Crystal record: SrAu2F12 (P-4m2)

The starting structure is a guess, made by putting other elements into another crystal's structure, and relaxing or resizing it with learned potentials.

Method
HSE06+D3: hybrid DFT (VASP), gave the structure
r2SCAN+D3(BJ): meta-GGA DFT (VASP), relaxed for itself
PET-MAD-S 1.6+D3(BJ): machine-learned potential, relaxed for itself

Computing times, on virtual CPUs of a shared Intel Xeon server
Method | k-points | One run
HSE06+D3 (VASP) | 3×3×3 | 5.6 min on 16 CPUs
r2SCAN+D3(BJ) (VASP) | 5×5×4 | 3.7 min on 4 CPUs
rSCAN (VASP) | 5×5×4 | 9.5 min on 2 CPUs
N12-SX (VASP) | 3×3×2 | 3.7 min on 16 CPUs
PET-MAD-S 1.6+D3(BJ) | n/a | under 1 s on 1 CPU
One run is the wall time to compute the 15-atom cell from scratch, at fixed geometry with those k-points, plus any analysis of its bands, orbitals and charges, which differs between methods. Semilocal runs correct the energies, forces and stresses of HSE06+D3 (VASP) for a coarse k-mesh, and a single run's time leaves them out.

A machine-learned potential finds that this structure, once disturbed, distorts and gains at least 5 meV per atom. HSE06+D3 (VASP): In tests on layered crystals, this functional mostly had a layer's own lattice within 1%, but put the layers 2 to 3% too far apart. The HSE06+D3 k-mesh is coarse, which can put its gap about 0.05 eV off.

Structure
data_SrAu2F12
_symmetry_space_group_name_H-M 'P-4m2'
_symmetry_Int_Tables_number 115
_cell_length_a 6.108
_cell_length_b 6.108
_cell_length_c 6.79
_cell_angle_alpha 90
_cell_angle_beta 90
_cell_angle_gamma 90
loop_
_atom_site_label
_atom_site_fract_x
_atom_site_fract_y
_atom_site_fract_z
F1 0.5 0 0.4693
F2 0.5 0 0.0285
F3 0.2071 0.2667 0.2435
Sr1 0 0 0
Au1 0 0.5 0.2534

Properties
Method | Band gap (eV) | Formation energy (eV/atom) | Volume per atom (Å³) | Harmonic-mean electron mass (m_e)
HSE06+D3 | 4.00 | n/a | 16.89 | n/a
r2SCAN+D3(BJ) | 2.09 | −1.659 | 16.10 | 1.454
PET-MAD-S 1.6+D3(BJ) | n/a | −1.679 | 16.09 | n/a

In HSE06+D3 the gap is direct. The Bethe-Salpeter method HSE06+BSE in the program VASP has no result, as its attraction between an electron and a hole came out nearly as large as the gap, or larger.

Stability
At 0 K, PET-MAD-S 1.6+D3(BJ) finds it unstable, with imaginary vibration at the zone centre (down to 49i cm⁻¹).